Relaxed structures: amorphous Ag20Se80

A learned potential made each cell by melting and quenching, and DFT then relaxed it at 0 K.

A cell of the glass, with its volume free (Ag20Se80), relaxed in r2SCAN+rVV10:
100
Lattice="13.6958 0 0 0 13.6958 0 0 0 13.6958" pbc="T T T"
Se 7.171 7.446 0.107
Se 10.204 2.259 0.517
Se 8.681 4.066 0.558
Se 10.807 7.404 0.669
Se 7.975 9.585 0.716
Se 1.45 5.815 0.879
Se 13.223 4.497 0.998
Se 4.134 11.57 1.187
Se 9.283 12.419 1.235
Se 0.234 1.113 1.61
Se 4.497 1.866 1.644
Ag 2.956 3.919 1.562
Se 11.377 9.416 1.841
Se 7.814 0.438 1.855
Se 4.339 8.218 1.925
Se 0.568 12.429 1.942
Se 6.02 6.459 1.953
Se 11.518 5.739 2.154
Se 13.635 8.939 2.394
Se 7.382 3.687 2.559
Ag 11.592 2.15 2.676
Se 2.756 12.405 2.899
Se 10.804 12.553 3.065
Ag 8.515 9.446 3.21
Se 2.771 7.3 3.397
Se 6.483 13.111 3.53
Ag 1.298 2.104 3.669
Se 5.069 2.363 3.963
Se 4.173 4.603 3.963
Se 8.536 4.62 4.365
Ag 7.206 6.982 4.354
Se 6.041 9.427 4.357
Se 13.616 4.306 4.59
Se 13.318 8.617 4.773
Se 9.567 11.625 4.846
Se 11.191 1.687 5.194
Se 1.389 10.139 5.375
Se 13.051 13.079 5.441
Se 2.751 1.032 5.547
Se 9.336 8.128 5.461
Se 7.895 13.311 5.462
Ag 8.656 2.24 5.643
Ag 2.35 3.809 5.648
Ag 1.115 6.391 5.735
Se 11.001 6.445 5.68
Se 3.331 7.995 5.678
Se 5.225 6.386 6.314
Se 12.525 3.205 6.381
Se 6.667 10.104 6.475
Se 6.333 2.984 6.655
Se 1.035 0.089 6.844
Ag 11.438 12.036 7.203
Se 4.809 11.253 7.468
Se 1.127 10.144 7.646
Se 9.089 4.235 8.01
Se 10.755 5.977 7.954
Se 5.466 1.422 8.143
Se 6.029 7.754 8.11
Se 2.552 3.944 8.182
Ag 8.784 8.025 8.215
Se 11.24 9.555 8.211
Se 0.321 6.88 8.25
Se 9.334 13.096 8.471
Ag 3.484 9.364 8.578
Se 10.435 2.429 8.735
Se 0.409 4.609 8.924
Ag 3.995 6 8.969
Se 8.361 10.994 9.052
Se 3.121 13.064 9.381
Se 13.015 12.874 9.523
Se 13.61 1.436 9.785
Ag 3.159 1.918 9.813
Se 2.044 7.671 9.757
Se 7.066 1.999 9.886
Se 6.35 11.722 9.987
Se 12.272 9.873 10.263
Se 1.399 11.876 10.356
Se 5.902 5.237 10.579
Se 8.813 8.197 10.849
Se 10.054 2.277 11.057
Se 11.671 5.762 11.098
Ag 6.18 7.829 11.161
Ag 9.817 13.363 11.155
Se 9.326 5.961 11.324
Se 4.25 9.564 11.29
Se 6.068 1.004 11.737
Se 2.704 3.418 11.904
Se 10.778 10.921 11.955
Se 13.687 1.638 12.125
Se 7.281 12.652 12.116
Ag 12.724 7.819 12.196
Ag 11.944 3.58 12.48
Se 4.699 4.617 12.498
Se 2.844 8.11 12.5
Se 12.15 12.627 12.75
Ag 1.1 12.09 13.03
Se 3.63 12.857 13.011
Se 0.91 9.308 13.12
Ag 2.354 1.45 13.601
Ag 6.367 2.804 13.668

A cell of the glass, with its volume free (Ag20Se80), relaxed in r2SCAN+rVV10:
100
Lattice="13.8814 0 0 0 13.8814 0 0 0 13.8814" pbc="T T T"
Se 11.069 2.179 0.073
Se 7.514 1.499 0.235
Se 4.73 7.586 0.17
Se 6.27 10.996 0.341
Ag 11.565 13.011 0.259
Se 12.815 3.699 0.422
Se 0.907 6.254 0.489
Se 8.568 7.864 0.535
Se 3.889 2.124 0.86
Se 3.279 5.845 0.976
Ag 3.554 9.785 1.08
Ag 13.88 10.766 1.136
Se 8.988 4.574 1.499
Se 7.203 6.085 1.482
Se 0.058 13.313 1.683
Ag 2.588 0.137 1.918
Se 6.407 0.204 2.024
Ag 13.697 7.919 2.136
Ag 7.925 11.78 2.449
Se 10.302 12.813 2.682
Se 12.141 9.934 2.914
Se 3.898 12.025 2.955
Se 10.589 5.334 3.074
Se 2.152 8.915 3.241
Se 9.692 1.132 3.316
Se 3.797 5.571 3.313
Ag 3.722 2.621 3.442
Se 6.893 9.444 3.5
Se 6.215 1.838 3.655
Se 1.11 2.942 3.693
Ag 5.95 6.886 3.901
Se 13.197 13.464 3.9
Se 9.1 8.873 4.157
Se 2.104 11.055 4.166
Se 13.348 6.35 4.344
Se 11.616 2.127 4.371
Ag 5.942 11.484 4.725
Se 1.111 0.828 4.793
Se 10.225 3.949 4.944
Ag 3.014 7.407 5.117
Se 12.952 10.188 5.098
Ag 8.02 1.264 5.513
Ag 1.162 4.784 5.599
Se 7.584 5.892 5.726
Se 12.333 7.932 5.736
Se 3.489 2.996 6.103
Se 8.796 7.851 6.233
Se 3.924 9.782 6.401
Se 5.961 13.36 6.471
Se 8.985 11.471 6.617
Ag 5.364 6.433 6.882
Se 5.698 3.306 7.023
Ag 3.546 12.448 6.994
Se 2.831 6.002 7.3
Se 11.315 0.412 7.436
Ag 2.256 1.082 7.445
Se 13.207 3.552 7.389
Se 5.876 9.127 7.419
Se 0.931 12.657 7.371
Se 9.353 1.626 7.691
Se 10.782 11.942 7.977
Ag 13.325 7.463 8.1
Se 7.207 12.19 8.073
Se 11.909 5.229 8.439
Se 1.985 7.888 8.504
Se 6.051 2.057 8.921
Se 10.572 8.306 8.991
Se 0.358 2.268 9.087
Se 1.022 11.343 9.34
Se 7.888 5.994 9.474
Ag 12.167 0.451 9.836
Se 4.383 12.913 9.778
Se 2.466 3.15 9.922
Se 5.534 5.746 9.925
Se 5.59 9.245 9.886
Se 3.685 10.593 9.964
Se 12.465 8.744 10.262
Se 8.865 9.304 10.425
Se 5.379 3.588 10.736
Se 2.141 6.972 10.693
Se 13.005 11.693 10.696
Ag 11.9 4.733 10.946
Se 10.005 11.111 11.281
Se 2.973 0.113 11.459
Se 10.783 2.283 11.549
Se 8.552 3.165 11.507
Se 8.67 5.515 11.624
Ag 13.652 6.833 11.747
Se 1.847 4.108 12.005
Se 13.162 13.684 12.107
Ag 3.231 8.752 12.212
Se 6.495 12.412 12.352
Se 8.45 13.614 12.927
Se 7.108 9.016 13.071
Se 1.704 10.789 13.123
Se 3.251 12.599 13.287
Se 11.918 5.696 13.386
Se 1.835 2.337 13.61
Se 10.544 10.473 13.628
Se 12.374 9.015 13.668

A cell of the glass, with its volume free (Ag20Se80), relaxed in r2SCAN+rVV10:
100
Lattice="13.7134 0 0 0 13.7134 0 0 0 13.7134" pbc="T T T"
Se 11.582 9.665 0.028
Se 9.419 0.153 0.2
Se 12.196 7.215 0.54
Se 9.208 9.109 0.57
Se 4.341 11.67 0.814
Ag 2.024 10.047 0.917
Ag 2.628 5.876 0.956
Se 5.722 1.539 1.105
Ag 11.676 1.121 1.315
Se 12.076 4.511 1.427
Se 5.827 5.204 1.475
Se 5.767 8.828 1.478
Se 7.185 3.294 1.736
Ag 2.26 0.2 1.941
Se 8.121 13.337 2.111
Se 9.435 7.451 2.253
Se 2.556 7.995 2.425
Se 0.466 4.028 2.546
Se 0.75 11.625 2.533
Ag 12.312 10.049 2.551
Se 0.265 1.698 2.725
Se 9.764 11.769 2.895
Se 4.502 1.206 3.082
Se 4.252 4.893 3.237
Se 6.685 9.957 3.392
Se 0.555 7.496 3.533
Se 11.579 13.234 3.543
Se 9.539 2.461 3.62
Se 10.318 4.674 3.846
Ag 7.443 7.167 3.984
Se 11.01 8.554 4.209
Se 5.064 11.456 4.376
Ag 6.208 0.124 4.847
Se 1.453 11.056 4.752
Se 5.221 6.148 4.987
Se 10.546 0.905 5.134
Ag 9.317 10.403 5.153
Se 6.906 2.717 5.532
Ag 3.749 8.215 5.644
Se 13.407 3.861 5.734
Se 1.904 4.68 5.717
Se 1.279 7.001 5.738
Se 8.967 5.289 5.761
Se 2.366 0.574 5.93
Se 13.268 11.188 6.094
Se 7.608 8.818 6.308
Se 12.374 9.026 6.346
Se 4.262 10.616 6.456
Se 4.934 3.059 6.781
Se 7.821 12.658 6.906
Se 10.139 12.166 7.026
Se 4.413 0.738 7.098
Se 10.513 6.402 7.117
Se 8.455 2.587 7.377
Se 0.778 0.371 7.621
Se 13.071 3.218 7.96
Se 8.889 7.955 8.046
Se 5.202 7.136 8.241
Ag 10.738 10.027 8.321
Ag 6.231 10.915 8.27
Se 7.484 0.749 8.488
Se 1.274 11.937 8.59
Se 1.961 8.681 8.813
Se 2.978 6.554 8.914
Se 12.75 5.214 9.166
Se 11.664 0.824 9.691
Se 3 2.92 9.748
Se 12.251 8.356 9.827
Se 5.942 8.662 9.847
Ag 3.873 10.327 9.978
Ag 12.911 11.003 10.099
Se 10.058 2.388 10.342
Ag 4.455 0.78 10.398
Se 6.359 4.692 10.419
Se 9.169 10.444 10.525
Se 2.615 12.568 10.519
Ag 10.744 4.849 10.713
Se 5.988 12.293 10.693
Se 1.04 2.327 10.787
Se 6.494 2.41 10.947
Ag 0.792 8.357 11.129
Ag 3.581 5.07 11.179
Se 10.648 7.35 11.203
Se 8.326 12.451 11.264
Se 11.567 12.985 11.469
Ag 13.662 4.632 11.556
Ag 8.123 8.338 11.693
Se 7.28 5.914 12.351
Se 2.999 9.077 12.352
Ag 8.362 2.165 12.739
Se 4.169 7.141 12.716
Se 0.398 10.954 12.714
Se 9.237 4.715 12.822
Se 0.439 6.64 13.073
Se 1.692 2.182 13.164
Se 13.329 13.155 13.157
Se 11.886 3.135 13.277
Se 3.54 13.476 13.328
Se 3.404 3.674 13.509
Se 6.116 10.379 13.462

A cell of the glass, with its volume free (Ag20Se80), relaxed in r2SCAN+rVV10:
100
Lattice="13.8239 0 0 0 13.8239 0 0 0 13.8239" pbc="T T T"
Se 5.829 2.437 0.065
Se 2.168 0.5 0.277
Se 0.973 4.053 0.334
Se 5.238 5.989 0.278
Se 7.89 11.388 0.627
Ag 2.975 11.731 0.623
Se 6.137 8.158 0.795
Se 9.783 0.914 0.871
Se 11.977 1.717 0.879
Se 9.901 12.169 1.442
Se 4.192 9.293 1.552
Se 13.175 11.549 1.599
Se 11.92 5.526 1.717
Se 8.627 3.698 2.14
Se 12.279 7.794 2.107
Se 10.204 9.012 2.119
Se 4.156 5.278 2.238
Se 6.276 12.365 2.159
Ag 2.51 7.308 2.29
Se 1.331 1.015 2.454
Se 6.88 2.216 2.531
Se 1.449 11.53 2.748
Ag 7.831 7.668 2.826
Se 3.205 1.979 3.507
Ag 12.523 2.05 3.481
Se 1.113 5.254 3.62
Se 1.362 9.33 3.65
Se 12.514 4.633 3.826
Se 8.507 5.359 3.829
Se 12.117 13.308 3.777
Ag 5.974 5.609 3.994
Ag 3.999 9.325 4.226
Se 4.467 0.201 4.317
Se 10.366 9.964 4.33
Se 7.046 11.652 4.262
Ag 9.469 13.064 4.28
Se 6.596 9.326 4.566
Se 7.811 1.254 4.96
Se 9.928 2.2 5.271
Ag 13.37 9.904 5.528
Se 10.011 8.095 5.635
Se 13.254 12.508 5.647
Se 1.789 5.834 5.802
Se 12.332 7.456 5.795
Se 13.489 1.84 5.98
Se 5.047 6.59 6.183
Se 3.188 10.486 6.444
Se 9.729 4.187 6.631
Se 3.709 13.703 6.612
Ag 1.591 8.24 6.742
Se 10.475 11.961 6.852
Se 7.23 6.992 7.12
Se 13.314 3.789 7.226
Ag 6.956 9.669 7.217
Se 3.48 2.086 7.338
Ag 10.751 0.719 7.49
Ag 3.63 4.961 7.681
Se 5.555 2.98 8.097
Se 12.411 6.916 8.082
Se 0.076 10.138 8.204
Se 8.662 11.323 8.209
Se 11.193 3.391 8.322
Se 4.511 9.937 8.32
Se 7.152 13.339 8.372
Ag 12.426 12.424 8.632
Se 3.58 7.707 8.717
Se 0.45 0.474 8.843
Se 12.011 9.018 9.123
Se 8.614 1.143 9.175
Se 7.506 6.11 9.252
Se 2.397 13.235 9.595
Se 2.273 4.397 9.87
Ag 1.763 10.805 10.169
Se 5.992 12.319 10.169
Ag 10.661 0.006 10.438
Se 5.606 2.71 10.449
Se 2.062 8.18 10.512
Se 13.005 1.451 10.638
Se 6.641 7.695 10.833
Se 12.594 5.38 10.977
Se 11.298 11.362 10.959
Ag 4.231 0.475 11.055
Se 8.203 9.358 11.147
Se 4.169 4.545 11.195
Ag 0.664 3.233 11.757
Se 13.483 11.666 11.836
Se 8.991 4.829 11.998
Se 3.66 10.956 12.091
Se 11.137 3.954 12.21
Ag 7.43 12.937 12.254
Se 9.207 0.967 12.429
Se 3.384 8.593 12.403
Se 13.144 7.01 12.545
Se 9.962 8.379 12.575
Ag 13.615 0.433 13.008
Se 5.299 0.191 13.461
Se 1.388 6.297 13.582
Se 8.953 6.569 13.607
Se 13.63 10.1 13.567
Ag 3.359 3.171 13.767

A cell of the glass, with its volume free (Ag20Se80), relaxed in r2SCAN+rVV10:
100
Lattice="13.8387 0 0 0 13.8387 0 0 0 13.8387" pbc="T T T"
Se 9.313 0.978 0.135
Se 2.502 7.988 0.11
Se 3.749 10.128 0.074
Se 9.882 12.549 0.203
Ag 6.611 1.423 0.269
Se 12.165 6.285 0.366
Se 9.106 7.856 0.367
Se 5.669 12.751 0.506
Se 6.899 8.571 0.573
Se 4.062 3.466 0.767
Se 12.214 9.801 1.018
Ag 0.51 3.02 1.21
Se 1.699 13.77 1.555
Se 10.375 2.006 2.096
Se 8.806 11.684 2.104
Se 12.593 1.336 2.224
Se 0.27 9.369 2.327
Ag 10.169 8.933 2.502
Se 12.003 5.512 2.578
Se 1.525 5.269 2.669
Se 4.751 7.022 2.844
Se 5.203 13.269 2.817
Se 6.548 2.23 2.989
Se 7.142 4.537 3.048
Ag 9.694 4.567 3.006
Se 3.531 8.972 3.27
Se 2.375 12.263 3.261
Ag 13.656 7.154 3.82
Se 10.361 12.403 3.807
Se 3.531 5.321 3.922
Se 0.333 11.244 3.875
Se 6.233 11.493 3.976
Se 8.25 1.143 4.236
Se 9.402 7.143 4.343
Ag 13.811 4.357 4.542
Se 11.346 10.32 4.45
Se 1.164 1.893 4.58
Se 7.652 8.605 4.781
Se 3.491 2.15 5.085
Se 4.52 10.243 5.053
Se 10.158 3.206 5.421
Ag 7.956 4.799 5.539
Se 12.285 0.034 5.62
Ag 11.602 7.272 5.863
Ag 1.035 13.453 5.987
Se 7.08 0.216 6.22
Se 11.908 4.56 6.24
Se 0.226 8.235 6.152
Se 5.626 4.004 6.264
Ag 9.02 12.396 6.457
Se 10.253 10.102 6.646
Se 1.555 6.362 6.763
Se 3.51 0.556 6.886
Ag 0.192 2.545 7.005
Se 6.893 8.084 7.04
Se 8.328 6.333 7.577
Se 11.435 13.366 7.708
Se 2.475 10.127 7.843
Ag 12.409 10.672 7.956
Se 0.867 11.846 8.007
Se 7.725 1.481 8.066
Se 4.536 11.223 8.198
Se 5.958 3.081 8.323
Se 0.379 5.031 8.3
Se 2.406 1.63 8.647
Se 12.186 1.668 8.832
Se 11.242 7.546 8.773
Se 8.572 10.191 8.89
Se 4.348 7.336 9.38
Se 3.731 5.02 9.649
Se 11.278 5.43 9.81
Se 12.934 8.817 9.841
Ag 7.21 5.775 9.895
Ag 6.087 10.047 9.986
Ag 2.087 8.813 10.072
Se 13.791 1.09 10.405
Se 1.552 5.159 10.398
Se 9.94 11.516 10.354
Ag 8.699 8.103 10.466
Ag 3.991 2.081 10.652
Se 8.544 13.417 10.781
Se 5.842 7.732 11.208
Se 6.452 12.407 11.23
Se 6.454 1.772 11.412
Se 7.875 3.696 11.357
Se 9.867 6.039 11.591
Se 3.67 10.692 11.696
Se 1.844 12.473 11.726
Se 0.953 8.107 12.264
Se 11.499 3.15 12.373
Ag 12.338 9.111 12.364
Se 12.612 1.123 12.524
Se 9.72 9.58 12.505
Ag 7.047 10.575 12.869
Se 2.597 2.576 12.953
Se 13.295 4.621 13.039
Ag 3.866 0.316 13.159
Se 7.525 4.417 13.608
Se 5.311 5.203 13.664
Se 0.766 12.253 13.728

A cell of the glass, with its volume free (Ag20Se80), relaxed in r2SCAN+rVV10:
100
Lattice="13.7466 0 0 0 13.7466 0 0 0 13.7466" pbc="T T T"
Se 2.691 8.296 0.237
Se 9.392 10.823 0.644
Se 6.669 3.09 0.66
Se 11.007 6.456 0.925
Se 13.647 11.881 0.913
Se 11.693 13.124 0.916
Ag 9.863 2.234 1.009
Se 1.949 3.302 1.089
Se 8.077 12.625 1.324
Se 1.848 0.999 1.561
Se 8.211 8.979 1.61
Se 3.365 6.655 1.721
Se 12.132 1.489 1.88
Se 13.733 4.235 1.988
Ag 6.006 10.168 2.277
Se 13.667 8.21 2.6
Se 5.337 7.46 2.777
Se 11.779 9.636 2.78
Se 9.331 4.022 2.953
Se 5.032 1.663 3.149
Se 2.422 10.246 3.127
Se 4.173 11.744 3.093
Ag 7.409 5.735 3.196
Se 5.142 4.132 3.366
Ag 9.809 7.802 3.401
Ag 0.587 12.17 3.667
Se 1.433 0.835 3.834
Ag 1.452 5.263 3.898
Se 10.026 13.048 4.134
Se 11.494 5.929 4.224
Ag 12.084 1.55 4.468
Se 12.286 10.986 4.637
Se 6.746 11.403 4.583
Se 8.214 0.852 4.692
Se 13.465 7.24 4.74
Se 3.789 0.907 4.899
Se 9.575 2.77 4.962
Se 9.022 11.054 4.996
Se 3.692 4.87 5.059
Se 7.658 7.755 5.124
Se 2.576 9.057 5.218
Ag 5.09 8.318 5.29
Se 13.595 3.535 5.518
Se 7.78 5.718 6.202
Se 12.384 13.558 6.37
Ag 11.637 4.929 6.625
Ag 3.59 2.849 6.842
Ag 2.995 10.997 6.755
Se 6.191 3.003 6.99
Se 0.829 0.122 7.131
Ag 6.014 11.534 7.09
Se 2.302 6.486 7.21
Se 10.218 8.32 7.213
Se 0.973 2.592 7.334
Se 3.953 13.15 7.663
Se 5.173 9.123 7.779
Se 9.676 6.198 7.921
Se 7.923 13.322 7.991
Se 0.143 6.499 8.197
Ag 10.722 0.329 8.316
Se 11.307 2.938 8.274
Se 13.107 9.811 8.375
Se 6.635 1.596 8.693
Se 8.773 9.547 8.752
Se 11.532 11.464 8.914
Se 3.86 6.195 8.972
Se 6.975 8.111 8.984
Se 1.39 10.691 9.144
Se 9.25 3.117 9.322
Se 3.765 3.904 9.516
Ag 13.489 4.178 9.479
Se 4.442 12.35 9.853
Se 7.767 12.789 10.307
Se 7.23 5.112 10.508
Se 11.545 6.505 10.451
Se 13.688 0.491 10.642
Ag 0.367 7.249 10.806
Se 1.875 3.662 11.034
Se 9.914 13.584 11.077
Se 3.802 0.434 11.175
Se 1.503 9.564 11.256
Se 10.837 11.392 11.291
Se 10.396 8.305 11.458
Ag 9.408 4.204 11.648
Ag 3.83 7.727 11.557
Se 11.998 3.844 11.742
Se 5.941 9.457 11.76
Se 1.727 13.422 11.989
Se 5.826 5.789 12.25
Se 1.929 5.71 12.316
Ag 13.26 10.865 12.301
Se 12.503 1.571 12.375
Ag 7.677 7.935 12.906
Se 8.116 1.896 12.974
Se 4.888 3.707 13.065
Se 11.715 8.569 13.338
Ag 13.259 5.496 13.391
Se 6.468 12.825 13.36
Se 5.086 10.807 13.553
Se 9.067 5.775 13.678
